Relaxed point defects in LaMoN3 (C2/c)

Each is one defect in a periodic cell, named by the atoms that it adds and removes. Nearby atoms may have rearranged, and its site needn't be the most stable one. Unless it was free, the lattice is the bulk crystal's, which may come from another functional.

O in place of one N atom (La12Mo12N35O, atomic moments summing to 0.8 μB), loosely relaxed in r2SCAN:
60
Lattice="0 -10.099 0 -8.8716 0 -6.0096 7.3223 -5.0495 -5.982" pbc="T T T"
N -0.395 -12.533 -11.093
N -0.607 -6.161 -11.057
La -2.061 -14.191 -10.507
Mo 0.222 -11.004 -10.459
La -2.024 -8.234 -10.494
N -3.451 -6.159 -9.916
N -3.667 -12.52 -9.844
N -0.885 -10.306 -8.997
N -4.156 -9.869 -8.985
N 1.245 -4.846 -8.951
N 4.039 -12.724 -8.12
N 3.836 -8.97 -8.071
N -1.349 -7.646 -8.119
O -1.616 -3.905 -8.083
Mo 4.652 -14.245 -7.469
La -3.08 -11.911 -7.485
La 2.413 -11.02 -7.492
Mo -5.255 -9.165 -7.525
Mo -0.748 -9.18 -7.468
La 2.411 -6.919 -7.495
La -3.013 -5.999 -7.495
Mo 0.186 -4.162 -7.512
Mo -6.147 -4.141 -7.481
N 0.775 -12.733 -6.882
N 0.978 -8.971 -6.917
N -4.639 -7.635 -6.867
N -4.418 -3.918 -6.938
N -5.097 -10.324 -6.015
N 5.692 -10.324 -5.976
N -1.864 -9.864 -6.008
N 0.308 -5.287 -6.016
N -7.245 -4.827 -6.017
N 3.556 -4.829 -5.995
N -2.301 -2.435 -5.16
N 2.87 -11.23 -5.062
N 3.098 -7.488 -5.119
N -2.52 -6.16 -5.072
Mo -1.702 -11.01 -4.488
Mo 4.592 -10.997 -4.513
La 1.45 -9.159 -4.486
La -3.93 -8.235 -4.513
Mo -0.794 -5.963 -4.518
Mo 3.692 -5.958 -4.465
La -3.941 -4.112 -4.51
La 1.449 -3.196 -4.495
Mo -6.201 -0.912 -4.538
N 0.02 -11.222 -3.933
N -0.189 -7.489 -3.867
N -5.375 -6.172 -3.931
N -5.591 -2.435 -3.889
N -2.808 -10.328 -3.021
N 2.589 -5.273 -3.001
N -0.651 -4.832 -2.973
N 1.889 -8.958 -2.052
N 2.12 -2.615 -2.136
La 0.479 -6.892 -1.495
Mo -1.76 -4.135 -1.53
La 0.479 -0.941 -1.496
N -0.952 -8.965 -0.922
N -1.155 -2.612 -0.858

O in place of one N atom (La32Mo32N95O, charge +1), relaxed in r2SCAN:
160
Lattice="12.7202 0 -5.9728 8.8716 -10.099 6.0096 -8.8716 -10.099 -6.0096" pbc="T T T"
N 4.792 -11.226 -11.06
La 3.334 -9.212 -10.485
N 1.933 -11.231 -9.907
N -0.901 -10.326 -8.998
N 6.65 -9.851 -8.989
N 4.049 -12.719 -8.119
N 3.824 -8.957 -8.08
N 9.435 -7.681 -8.128
N 9.224 -3.928 -8.058
N 9.228 -14.016 -8.047
La 7.799 -16.086 -7.483
Mo 4.659 -14.242 -7.464
La 7.792 -11.948 -7.476
La 2.412 -11.043 -7.479
Mo -0.748 -9.196 -7.466
Mo 5.546 -9.179 -7.518
Mo 10.054 -9.195 -7.454
La 2.363 -6.924 -7.489
La 7.821 -5.992 -7.472
N 6.38 -14.019 -6.912
N 0.766 -12.718 -6.866
N 0.977 -8.98 -6.917
N 6.155 -7.654 -6.871
N 6.378 -3.919 -6.908
N 11.111 -15.379 -5.974
N 3.554 -14.925 -5.998
N -5.091 -10.322 -5.997
N 5.686 -10.315 -5.989
N -1.853 -9.872 -5.991
N 8.945 -9.875 -5.992
N 11.09 -5.281 -5.974
N 3.556 -4.824 -6.013
O 13.787 -17.6 -5.144
N 8.276 -16.282 -5.057
N -2.303 -12.544 -5.127
N 8.487 -12.528 -5.107
N 2.868 -11.234 -5.061
N 3.082 -7.481 -5.123
N 13.882 -7.477 -5.106
N 8.261 -6.182 -5.068
N 8.475 -2.427 -5.111
N 13.662 -11.234 -5.044
La 6.834 -18.346 -4.486
Mo 3.701 -16.056 -4.469
Mo 9.998 -16.059 -4.51
Mo 14.468 -16.049 -4.455
La 6.846 -14.214 -4.489
La 1.446 -13.301 -4.497
La 12.227 -13.282 -4.479
Mo -6.205 -10.999 -4.533
Mo -1.691 -11.025 -4.472
Mo 4.591 -11.006 -4.516
Mo 9.094 -11.004 -4.457
La 1.443 -9.168 -4.489
La 12.243 -9.158 -4.474
La -3.857 -8.284 -4.53
La 6.838 -8.246 -4.49
Mo -0.809 -5.955 -4.523
Mo 3.695 -5.96 -4.473
Mo 9.984 -5.96 -4.507
Mo 14.49 -5.955 -4.451
La 6.841 -4.111 -4.476
La 12.232 -3.204 -4.474
Mo 9.081 -0.908 -4.452
N 10.614 -17.583 -3.86
N 5.422 -16.28 -3.916
N -5.593 -12.517 -3.873
N 5.209 -12.526 -3.865
N 0.03 -11.242 -3.92
N 10.817 -11.224 -3.903
N -0.21 -7.483 -3.876
N 10.593 -7.48 -3.852
N 5.414 -6.183 -3.919
N 5.198 -2.425 -3.857
N 2.596 -15.368 -2.999
N 13.419 -15.352 -3.038
N -0.668 -14.938 -2.99
N 10.143 -14.933 -2.974
N -2.795 -10.331 -3.012
N 7.988 -10.322 -2.992
N 4.736 -9.874 -2.985
N 15.53 -9.88 -2.963
N 2.593 -5.276 -3.008
N 13.383 -5.273 -2.986
N -0.661 -4.823 -2.994
N 10.125 -4.823 -2.98
N 7.523 -17.769 -2.107
N 7.308 -14.022 -2.065
N 2.128 -12.723 -2.116
N 12.929 -12.718 -2.088
N 1.905 -8.969 -2.072
N 12.702 -8.965 -2.05
N 7.521 -7.663 -2.118
N 18.327 -7.666 -2.094
N 7.301 -3.915 -2.059
N 2.125 -2.619 -2.131
Mo 3.615 -19.279 -1.509
La 0.387 -17.035 -1.531
La 5.879 -16.084 -1.494
Mo -1.771 -14.239 -1.528
Mo 2.738 -14.243 -1.475
Mo 9.03 -14.244 -1.512
La 5.898 -11.94 -1.504
La 16.679 -11.95 -1.474
La 0.484 -11.03 -1.495
La 11.274 -11.027 -1.478
Mo 3.627 -9.195 -1.519
Mo 8.131 -9.184 -1.463
Mo 14.423 -9.193 -1.498
La 0.489 -6.901 -1.503
La 11.273 -6.898 -1.479
La 5.872 -5.986 -1.492
Mo -1.771 -4.147 -1.529
Mo 2.733 -4.142 -1.476
Mo 9.023 -4.139 -1.511
La 5.866 -1.85 -1.485
Mo 13.536 -14.24 -1.447
Mo 18.92 -9.196 -1.446
N 4.453 -14.013 -0.925
N -1.154 -12.718 -0.877
N 9.638 -12.721 -0.861
N -0.947 -8.964 -0.929
N 9.852 -8.963 -0.905
N 4.236 -7.672 -0.867
N 4.452 -3.918 -0.918
N -1.169 -2.624 -0.873
N 4.23 -17.76 -0.845
N 15.037 -7.671 -0.846
N 9.17 -15.377 0.02
N 1.638 -14.913 0.048
N 3.766 -10.325 0.013
N 14.564 -10.322 0.036
N 7.022 -9.87 -0.001
N 17.824 -9.872 0.027
N 9.169 -5.273 0.021
N 1.627 -4.822 -0.009
N 6.334 -16.267 0.936
N 6.558 -12.526 0.872
N 11.736 -11.229 0.943
N 11.962 -7.48 0.894
N 6.338 -6.178 0.932
La 4.935 -14.189 1.502
La 10.315 -13.296 1.509
Mo 2.665 -11.011 1.479
Mo 7.166 -11.002 1.529
Mo 13.456 -11.002 1.5
La 10.322 -9.163 1.519
La 4.906 -8.246 1.502
Mo 8.059 -5.955 1.477
La 4.908 -4.111 1.507
N 3.427 -16.283 2.044
N 3.278 -12.535 2.131
N 8.887 -11.226 2.081
N 8.67 -7.48 2.137
N 3.492 -6.179 2.076
N 6.056 -10.325 2.996
N 13.584 -9.864 3.03
N 10.759 -8.955 3.961
La 9.351 -11.051 4.504
N 7.926 -8.983 5.083

O in place of one N atom (La12Mo12N35O, charge +1), relaxed in HSE06:
60
Lattice="0 -10.099 0 -8.8716 0 -6.0096 7.3223 -5.0495 -5.982" pbc="T T T"
O -0.493 -12.524 -11.144
N -0.596 -6.177 -11.057
La -2.053 -14.246 -10.489
Mo 0.206 -10.985 -10.481
La -2.025 -8.232 -10.495
N -3.649 -12.505 -9.886
N -3.453 -6.173 -9.918
N -0.823 -10.259 -9.079
N -4.166 -9.906 -8.961
N 1.234 -4.845 -8.962
N 4.051 -12.745 -8.114
N -1.336 -7.683 -8.078
N -1.565 -3.906 -8.077
N 3.834 -8.973 -8.048
Mo 4.668 -14.253 -7.481
La -3.037 -11.965 -7.496
La 2.427 -11.045 -7.474
Mo -5.253 -9.187 -7.5
Mo -0.719 -9.191 -7.468
La 2.404 -6.9 -7.484
La -2.991 -5.986 -7.484
Mo -6.123 -4.147 -7.498
Mo 0.141 -4.136 -7.507
N 0.773 -12.726 -6.894
N 0.979 -8.967 -6.912
N -4.621 -7.685 -6.866
N -4.423 -3.923 -6.93
N -5.111 -10.292 -5.966
N -1.82 -9.899 -6.03
N 0.265 -5.228 -5.957
N 3.583 -4.858 -6.022
N -7.214 -4.839 -5.981
N 5.688 -10.294 -5.949
N 2.882 -11.233 -5.065
N 3.087 -7.456 -5.098
N -2.532 -6.173 -5.052
N -2.305 -2.421 -5.117
Mo -1.676 -11.015 -4.492
Mo 4.589 -11 -4.496
La 1.467 -9.161 -4.475
La -3.869 -8.285 -4.525
Mo -0.818 -5.95 -4.507
Mo 3.709 -5.951 -4.477
La -3.936 -4.087 -4.488
La 1.446 -3.196 -4.502
Mo -6.209 -0.902 -4.511
N -5.454 -6.175 -3.969
N 0.029 -11.235 -3.931
N -0.193 -7.466 -3.888
N -5.583 -2.409 -3.885
N -2.769 -10.295 -3.046
N 2.616 -5.236 -3.021
N -0.688 -4.872 -2.956
N 2.139 -2.636 -2.102
N 1.906 -8.956 -2.041
La 0.398 -6.938 -1.529
Mo -1.777 -4.145 -1.505
La 0.489 -0.946 -1.499
N -0.946 -8.979 -0.936
N -1.149 -2.638 -0.887

O in place of one N atom (La12Mo12N35O, atomic moments summing to 0.9 μB), loosely relaxed in HSE06:
60
Lattice="0 -10.099 0 -8.8716 0 -6.0096 7.3223 -5.0495 -5.982" pbc="T T T"
O -0.501 -12.525 -11.193
N -0.594 -6.177 -11.066
La -2.017 -14.212 -10.491
Mo 0.241 -10.973 -10.484
La -2.014 -8.241 -10.478
N -3.635 -12.503 -9.874
N -3.456 -6.153 -9.938
N -0.775 -10.265 -9.058
N -4.154 -9.905 -8.952
N 1.226 -4.853 -8.959
N 4.036 -12.73 -8.105
N -1.4 -7.675 -8.12
N -1.558 -3.917 -8.065
N 3.836 -8.986 -8.049
Mo 4.658 -14.243 -7.481
La -2.967 -11.939 -7.466
La 2.394 -11.036 -7.479
Mo -5.254 -9.195 -7.499
Mo -0.717 -9.162 -7.483
La 2.412 -6.92 -7.483
La -3.005 -5.988 -7.502
Mo 0.146 -4.15 -7.497
Mo -6.134 -4.137 -7.499
N 0.766 -12.739 -6.872
N 0.995 -8.95 -6.902
N -4.633 -7.687 -6.873
N -4.43 -3.917 -6.934
N -5.112 -10.297 -5.96
N -1.818 -9.93 -6.02
N 3.559 -4.86 -6.035
N -7.239 -4.832 -6.027
N 5.689 -10.288 -5.935
N 0.281 -5.239 -5.947
N 2.888 -11.24 -5.056
N 3.085 -7.456 -5.093
N -2.528 -6.183 -5.062
N -2.315 -2.438 -5.106
Mo -1.686 -11.012 -4.495
Mo 4.593 -11.003 -4.485
La 1.453 -9.173 -4.491
La -3.885 -8.274 -4.513
Mo -0.818 -5.956 -4.505
Mo 3.703 -5.94 -4.483
La -3.933 -4.091 -4.503
La 1.441 -3.188 -4.488
Mo -6.209 -0.909 -4.512
N 0.028 -11.236 -3.933
N -0.195 -7.469 -3.884
N -5.413 -6.203 -3.943
N -5.585 -2.417 -3.888
N -2.78 -10.277 -3.043
N 2.61 -5.237 -3.024
N -0.691 -4.871 -2.96
N 2.124 -2.62 -2.105
N 1.908 -8.968 -2.049
La 0.432 -6.93 -1.514
Mo -1.778 -4.151 -1.502
La 0.476 -0.942 -1.512
N -0.955 -8.975 -0.931
N -1.158 -2.638 -0.887

One N vacancy (La12Mo12N35, charge +3), loosely relaxed in r2SCAN:
59
Lattice="0 -10.099 0 -8.8716 0 -6.0096 7.3223 -5.0495 -5.982" pbc="T T T"
N -0.613 -6.135 -11.07
La -1.943 -8.231 -10.503
La -2.196 -4.291 -10.473
Mo 0.172 -11.126 -10.355
N -3.506 -12.43 -9.886
N -3.458 -6.226 -9.898
N -0.787 -10.25 -9.068
N 1.26 -4.695 -9.081
N -4.169 -9.809 -8.994
N 4.156 -12.73 -8.123
N 3.816 -8.907 -8.06
N -1.281 -7.663 -8.056
N -1.568 -3.821 -8.143
Mo 0.154 -4.052 -7.583
La -3.156 -11.967 -7.465
Mo -5.256 -9.124 -7.51
La 2.338 -6.884 -7.484
La -2.98 -5.998 -7.458
Mo -6.183 -4.284 -7.464
Mo 4.686 -14.274 -7.446
La 2.536 -11.035 -7.413
Mo -0.71 -9.185 -7.401
N 0.785 -12.642 -6.919
N 0.999 -8.985 -6.871
N -4.473 -3.998 -6.921
N -4.627 -7.638 -6.775
N -5.091 -10.352 -6.057
N 0.261 -5.204 -6.055
N 5.685 -10.294 -6.043
N -1.85 -9.862 -5.969
N 3.595 -4.813 -5.95
N -7.28 -5.108 -5.931
N 3.076 -7.495 -5.151
N -2.556 -6.122 -5.063
N -2.299 -2.465 -5.14
N 2.925 -11.255 -5.024
Mo -0.821 -5.895 -4.588
Mo -6.201 -0.862 -4.562
Mo -1.663 -11.059 -4.466
Mo 4.642 -10.945 -4.518
La -3.724 -8.319 -4.538
Mo 3.676 -6.001 -4.464
La -3.968 -4.06 -4.482
La 1.451 -3.22 -4.508
La 1.483 -9.174 -4.447
N 0.061 -11.258 -3.936
N -0.22 -7.447 -3.94
N -5.487 -6.183 -3.902
N -5.627 -2.381 -3.872
N -2.745 -10.341 -3.005
N 2.554 -5.339 -3.012
N -0.697 -4.805 -3.035
N 2.07 -2.758 -2.058
N 1.876 -8.873 -2.001
La 0.16 -6.939 -1.663
Mo -1.773 -4.064 -1.55
La 0.531 -0.946 -1.511
N -0.915 -9 -0.879
N -1.139 -2.573 -0.855

One N vacancy (La12Mo12N35, charge -3), loosely relaxed in r2SCAN:
59
Lattice="0 -10.099 0 -8.8716 0 -6.0096 7.3223 -5.0495 -5.982" pbc="T T T"
N -0.609 -6.131 -11.083
N -0.629 -12.356 -10.964
La -2.127 -8.201 -10.588
La -2.06 -14.186 -10.477
Mo 0.144 -10.887 -10.306
N -3.738 -12.554 -9.85
N -3.499 -6.149 -9.885
N -4.071 -9.847 -8.982
N 1.287 -4.826 -8.996
N -1.374 -7.798 -8.326
N 4.041 -12.691 -8.104
N 3.82 -8.977 -8.117
N -1.552 -3.946 -8.047
Mo -0.633 -9.277 -7.656
Mo 4.669 -14.234 -7.483
Mo -5.202 -9.167 -7.529
La 2.409 -6.913 -7.516
La -2.852 -6.081 -7.481
Mo -6.141 -4.159 -7.472
Mo 0.177 -4.147 -7.507
La -2.988 -11.97 -7.44
La 2.42 -11.045 -7.437
N 1.031 -8.949 -6.964
N -4.403 -4.005 -6.98
N -4.596 -7.638 -6.859
N 0.826 -12.749 -6.807
N -1.705 -10.086 -6.175
N -5.059 -10.272 -5.976
N 5.66 -10.294 -5.993
N 0.252 -5.313 -5.983
N 3.555 -4.85 -6.023
N -7.18 -4.774 -5.951
N 3.085 -7.497 -5.119
N -2.41 -2.49 -5.108
N 2.861 -11.168 -4.993
N -2.534 -6.227 -5.03
La -4.039 -4.163 -4.55
Mo -1.7 -11.042 -4.547
Mo 4.593 -10.999 -4.487
La 1.373 -9.12 -4.538
La -3.995 -8.248 -4.457
Mo -0.807 -5.993 -4.488
Mo 3.656 -5.952 -4.455
La 1.4 -3.222 -4.455
Mo -6.195 -0.886 -4.544
N 0.015 -11.266 -3.942
N -5.541 -2.4 -3.9
N -0.177 -7.487 -3.754
N -5.444 -6.17 -3.837
N -2.788 -10.238 -3.069
N 2.492 -5.29 -3.022
N -0.639 -4.808 -2.981
N 1.939 -8.963 -2.06
N 2.127 -2.61 -2.134
Mo -1.785 -4.129 -1.576
La 0.495 -0.934 -1.524
La 0.511 -6.854 -1.416
N -0.932 -8.961 -0.929
N -1.185 -2.578 -0.926

One N vacancy (La12Mo12N35, charge +1), loosely relaxed in r2SCAN:
59
Lattice="0 -10.099 0 -8.8716 0 -6.0096 7.3223 -5.0495 -5.982" pbc="T T T"
N -0.598 -6.162 -11.067
La -1.955 -14.185 -10.462
La -2.041 -8.217 -10.486
Mo 0.209 -10.943 -10.416
N -3.641 -12.542 -9.879
N -3.39 -6.084 -9.944
N -0.881 -10.303 -9.008
N -4.17 -9.885 -8.999
N 1.245 -4.79 -9.008
N 4.102 -12.703 -8.113
N 3.817 -8.97 -8.061
N -1.339 -7.66 -8.094
N -1.571 -3.892 -8.069
La -3.054 -11.963 -7.479
La 2.415 -11.043 -7.481
Mo -5.253 -9.179 -7.524
La 2.403 -6.901 -7.48
La -2.99 -5.97 -7.494
Mo -6.154 -4.192 -7.492
Mo 0.159 -4.116 -7.523
Mo 4.678 -14.23 -7.447
Mo -0.739 -9.181 -7.436
N 0.769 -12.702 -6.857
N 0.985 -8.971 -6.894
N -4.607 -7.674 -6.872
N -4.446 -3.939 -6.914
N -5.09 -10.321 -6.001
N 5.691 -10.333 -5.996
N -1.851 -9.874 -5.995
N 0.293 -5.252 -5.998
N -7.274 -4.969 -6.04
N 3.534 -4.813 -6.02
N 2.881 -11.246 -5.068
N 3.149 -7.467 -5.108
N -2.539 -6.162 -5.071
N -2.333 -2.442 -5.109
Mo -1.694 -11.023 -4.468
Mo 4.602 -11.021 -4.52
La 1.497 -9.165 -4.478
La -3.887 -8.273 -4.524
Mo -0.815 -5.942 -4.55
Mo 3.738 -5.928 -4.486
La -3.998 -4.125 -4.488
La 1.451 -3.2 -4.493
Mo -6.194 -0.899 -4.535
N -5.445 -6.296 -3.962
N 0.033 -11.229 -3.929
N -0.19 -7.474 -3.903
N -5.587 -2.411 -3.86
N -2.769 -10.314 -2.993
N 2.61 -5.268 -3.036
N -0.674 -4.854 -2.988
N 2.095 -2.661 -2.096
N 1.88 -8.934 -2.028
La 0.316 -6.924 -1.583
Mo -1.782 -4.135 -1.528
La 0.473 -0.951 -1.503
N -0.92 -8.964 -0.875
N -1.17 -2.618 -0.864

One N vacancy (La12Mo12N35, charge -1), loosely relaxed in r2SCAN:
59
Lattice="0 -10.099 0 -8.8716 0 -6.0096 7.3223 -5.0495 -5.982" pbc="T T T"
N -0.397 -12.513 -11.122
N -0.601 -6.189 -11.112
La -1.975 -14.217 -10.477
Mo 0.22 -10.995 -10.463
La -2.019 -8.226 -10.514
N -3.433 -6.139 -9.91
N -3.548 -12.5 -9.777
N 1.186 -4.813 -9.081
N -0.899 -10.262 -9.025
N -4.172 -9.851 -9.006
N 4.033 -12.714 -8.091
N 3.812 -9.009 -8.07
N -1.336 -7.628 -8.14
La 2.359 -11.074 -7.472
Mo -5.253 -9.15 -7.537
Mo -0.745 -9.167 -7.481
La 2.398 -6.925 -7.511
La -2.991 -6.039 -7.486
Mo 0.217 -4.182 -7.511
Mo -6.112 -4.142 -7.497
Mo 4.659 -14.232 -7.436
La -3.108 -11.829 -7.426
N -4.365 -3.925 -6.977
N 0.557 -12.673 -6.89
N 0.981 -8.98 -6.92
N -4.637 -7.62 -6.853
N -5.067 -10.346 -6.057
N 5.716 -10.33 -5.966
N -1.881 -9.85 -6.019
N 0.268 -5.352 -6.041
N -7.197 -4.801 -6.016
N 3.549 -4.812 -5.976
N 2.91 -11.311 -5.057
N 3.129 -7.488 -5.128
N -2.535 -6.196 -5.062
N -2.368 -2.382 -5.104
Mo -6.185 -0.929 -4.579
Mo -1.707 -10.968 -4.478
Mo 4.631 -11.026 -4.51
La 1.492 -9.162 -4.5
La -3.967 -8.246 -4.49
Mo -0.798 -6.002 -4.53
Mo 3.702 -5.95 -4.465
La -3.944 -4.13 -4.52
La 1.386 -3.209 -4.496
N 0.028 -11.212 -3.943
N -0.156 -7.524 -3.862
N -5.385 -6.182 -3.915
N -5.581 -2.447 -3.868
N -2.802 -10.295 -2.997
N 2.583 -5.287 -3.002
N -0.667 -4.869 -2.971
N 1.889 -8.961 -2.051
N 2.136 -2.62 -2.15
La 0.472 -6.883 -1.509
Mo -1.777 -4.154 -1.539
La 0.468 -0.954 -1.51
N -0.942 -8.97 -0.854
N -1.164 -2.622 -0.881

One N vacancy (La12Mo12N35, charge +2, atomic moments summing to 0.6 μB), loosely relaxed in r2SCAN:
59
Lattice="0 -10.099 0 -8.8716 0 -6.0096 7.3223 -5.0495 -5.982" pbc="T T T"
N -0.599 -6.166 -11.069
La -2.02 -8.22 -10.489
La -2.058 -4.191 -10.467
Mo 0.192 -11.003 -10.408
N -3.602 -12.509 -9.876
N -3.417 -6.128 -9.926
N -0.838 -10.271 -9.041
N -4.171 -9.862 -8.996
N 1.239 -4.767 -9.035
N 4.117 -12.713 -8.121
N 3.817 -8.955 -8.053
N -1.318 -7.655 -8.072
N -1.579 -3.876 -8.096
La -3.086 -11.969 -7.471
La 2.449 -11.045 -7.455
Mo -5.254 -9.163 -7.511
La 2.378 -6.89 -7.48
La -2.996 -5.981 -7.475
Mo -6.167 -4.21 -7.483
Mo 0.148 -4.102 -7.545
Mo 4.677 -14.246 -7.448
Mo -0.726 -9.176 -7.42
N 0.767 -12.686 -6.89
N 0.99 -8.969 -6.883
N -4.46 -3.953 -6.917
N -4.622 -7.662 -6.828
N -5.085 -10.334 -6.013
N 5.701 -10.325 -6.007
N -1.853 -9.86 -5.986
N 0.285 -5.238 -6.015
N -7.28 -4.98 -5.983
N 3.547 -4.815 -6.002
N 2.898 -11.249 -5.059
N 3.124 -7.473 -5.12
N -2.544 -6.152 -5.068
N -2.299 -2.446 -5.126
Mo -0.815 -5.929 -4.565
Mo -1.672 -11.028 -4.47
Mo 4.617 -11 -4.519
La 1.502 -9.171 -4.465
La -3.816 -8.3 -4.528
Mo 3.712 -5.949 -4.48
La -3.948 -4.081 -4.489
La 1.451 -3.203 -4.512
Mo -6.193 -0.9 -4.542
N 0.051 -11.233 -3.932
N -0.198 -7.467 -3.914
N -5.463 -6.228 -3.95
N -5.598 -2.419 -3.865
N -2.755 -10.322 -3.001
N 2.59 -5.285 -3.026
N -0.687 -4.842 -3.006
N 2.093 -2.682 -2.091
N 1.879 -8.917 -2.014
La 0.255 -6.943 -1.625
Mo -1.778 -4.117 -1.531
La 0.486 -0.95 -1.503
N -0.923 -8.973 -0.877
N -1.158 -2.609 -0.859

One N vacancy (La12Mo12N35, charge -2, atomic moments summing to 0.7 μB), loosely relaxed in r2SCAN:
59
Lattice="0 -10.099 0 -8.8716 0 -6.0096 7.3223 -5.0495 -5.982" pbc="T T T"
N -0.615 -6.128 -11.078
N -0.628 -12.346 -10.971
La -2.113 -8.186 -10.595
La -2.059 -14.182 -10.481
Mo 0.161 -10.893 -10.314
N -3.726 -12.541 -9.851
N -3.493 -6.149 -9.889
N -4.066 -9.854 -8.968
N 1.293 -4.819 -8.999
N -1.402 -7.825 -8.291
N 4.062 -12.702 -8.11
N 3.818 -8.978 -8.112
N -1.553 -3.941 -8.049
Mo -0.648 -9.298 -7.644
Mo 4.677 -14.243 -7.482
Mo -5.207 -9.167 -7.531
La 2.432 -6.92 -7.524
La -2.864 -6.065 -7.482
Mo -6.13 -4.155 -7.467
Mo 0.177 -4.15 -7.51
La -3.015 -11.996 -7.442
La 2.451 -11.061 -7.429
N 1.023 -8.966 -6.99
N -4.39 -3.993 -6.961
N -4.612 -7.641 -6.856
N 0.814 -12.751 -6.816
N -1.726 -10.073 -6.155
N -5.077 -10.284 -5.988
N 5.647 -10.283 -5.99
N 0.252 -5.318 -5.99
N -7.17 -4.772 -5.958
N 3.564 -4.847 -6.021
N 3.087 -7.491 -5.127
N -2.385 -2.489 -5.094
N 2.857 -11.174 -4.992
N -2.539 -6.223 -5.032
Mo -1.7 -11.038 -4.536
Mo 4.589 -10.992 -4.482
La 1.376 -9.128 -4.539
La -4.021 -8.231 -4.452
Mo -0.81 -5.985 -4.491
Mo 3.66 -5.952 -4.453
La -4.037 -4.167 -4.532
Mo -6.202 -0.884 -4.542
La 1.395 -3.218 -4.443
N 0.015 -11.259 -3.937
N -5.562 -2.403 -3.91
N -0.179 -7.483 -3.781
N -5.439 -6.17 -3.835
N -2.797 -10.25 -3.072
N 2.507 -5.292 -3.018
N -0.643 -4.808 -2.984
N 1.942 -8.949 -2.073
N 2.136 -2.613 -2.135
Mo -1.783 -4.123 -1.572
La 0.51 -0.93 -1.521
La 0.514 -6.851 -1.426
N -0.925 -8.968 -0.936
N -1.194 -2.568 -0.937

One La vacancy (La11Mo12N36, charge -3), loosely relaxed in r2SCAN:
59
Lattice="0 -10.099 0 -8.8716 0 -6.0096 7.3223 -5.0495 -5.982" pbc="T T T"
N -0.32 -12.543 -11.104
N -0.519 -6.392 -11.01
Mo 0.241 -11.04 -10.475
La -2.032 -8.291 -10.5
N -3.543 -6.394 -9.98
N -3.733 -12.542 -9.889
N -0.887 -10.354 -8.983
N -4.118 -9.895 -8.989
N 1.25 -4.889 -8.909
N 4.022 -12.687 -8.16
N 3.836 -8.979 -8.063
N -1.358 -7.67 -8.126
N -1.534 -3.927 -7.939
La -2.99 -5.858 -7.731
La -2.866 -12.015 -7.617
Mo 4.644 -14.233 -7.516
La 2.4 -11.049 -7.489
Mo -5.215 -9.165 -7.544
Mo -0.739 -9.191 -7.476
La 2.409 -6.884 -7.494
Mo -6.165 -4.108 -7.47
Mo 0.167 -4.145 -7.473
N 0.982 -8.974 -6.931
N -4.573 -7.641 -6.932
N -4.428 -3.879 -6.939
N 0.784 -12.698 -6.824
N 3.571 -4.885 -6.076
N 5.698 -10.357 -6.001
N -5.153 -10.241 -5.979
N -1.815 -9.866 -5.997
N -7.262 -4.845 -6.028
N 0.38 -5.278 -5.933
N -2.498 -6.165 -5.177
N -2.278 -2.425 -5.151
N 2.814 -11.223 -5.054
N 2.941 -7.462 -5.13
La -3.951 -8.191 -4.557
Mo -1.712 -11.001 -4.46
Mo 4.57 -11.042 -4.511
La 1.397 -9.181 -4.475
Mo -0.8 -5.962 -4.545
Mo 3.678 -5.972 -4.508
La -3.899 -4.127 -4.537
Mo -6.188 -0.927 -4.496
La 1.421 -3.142 -4.445
N -0.23 -7.485 -3.856
N -5.326 -6.163 -3.943
N -5.454 -2.42 -3.877
N -0.015 -11.205 -3.822
N -2.891 -10.315 -3.075
N 2.644 -5.191 -3.021
N -0.692 -4.824 -3.011
N 1.919 -8.934 -2.071
N 2.057 -2.585 -2.073
Mo -1.767 -4.148 -1.531
La 0.375 -6.963 -1.397
La 0.472 -0.803 -1.267
N -0.975 -8.964 -1.075
N -1.146 -2.629 -0.881

One Mo vacancy (La12Mo11N36, charge -6), loosely relaxed in r2SCAN:
59
Lattice="0 -10.099 0 -8.8716 0 -6.0096 7.3223 -5.0495 -5.982" pbc="T T T"
N -0.562 -6.338 -11.052
La -1.64 -8.551 -10.55
La -1.887 -14.219 -10.52
N -3.5 -6.218 -10.006
N -3.613 -12.529 -9.917
N -4.07 -9.911 -9.012
N 1.247 -4.882 -8.899
N -1.038 -10.354 -8.578
N -1.406 -7.6 -8.245
N 3.926 -12.695 -8.034
N 3.823 -8.943 -7.976
N -1.574 -3.982 -8.029
La 2.13 -10.959 -7.626
Mo -5.225 -9.261 -7.603
La -3.082 -5.991 -7.594
La -2.903 -11.918 -7.523
La 2.389 -6.89 -7.481
Mo 0.144 -4.199 -7.474
Mo -6.143 -4.03 -7.516
Mo 4.598 -14.205 -7.444
Mo -0.866 -9.071 -7.358
N -4.77 -7.645 -7.017
N 0.939 -8.848 -6.908
N -4.378 -3.899 -6.934
N 0.71 -12.764 -6.807
N -7.262 -4.583 -6.215
N -5.105 -10.414 -6.097
N 5.785 -10.366 -5.966
N 3.494 -4.792 -5.98
N 0.361 -5.325 -5.948
N -1.893 -9.652 -5.793
N -7.385 -8.278 -5.371
N -2.464 -6.266 -5.186
N -2.368 -2.304 -5.168
N 2.881 -11.207 -5.093
N 2.99 -7.475 -5.131
Mo 4.611 -11.016 -4.559
La 1.326 -9.141 -4.555
Mo -6.195 -0.876 -4.558
La -4.344 -8.007 -4.487
Mo -0.8 -5.962 -4.496
Mo 3.663 -5.954 -4.477
La -3.95 -4.197 -4.505
La 1.429 -3.148 -4.482
Mo -1.8 -10.921 -4.402
N -0.051 -11.173 -3.882
N -5.096 -6.058 -3.856
N -5.524 -2.366 -3.908
N -0.142 -7.399 -3.726
N -0.836 -4.606 -3.166
N 2.617 -5.247 -3.003
N -2.909 -10.412 -2.902
N 2.13 -2.488 -2.267
N 1.964 -9.142 -2.231
Mo -1.765 -4.154 -1.519
La 0.498 -0.921 -1.455
La 1.018 -7.031 -1.089
N -0.996 -8.939 -0.95
N -1.122 -2.655 -0.857
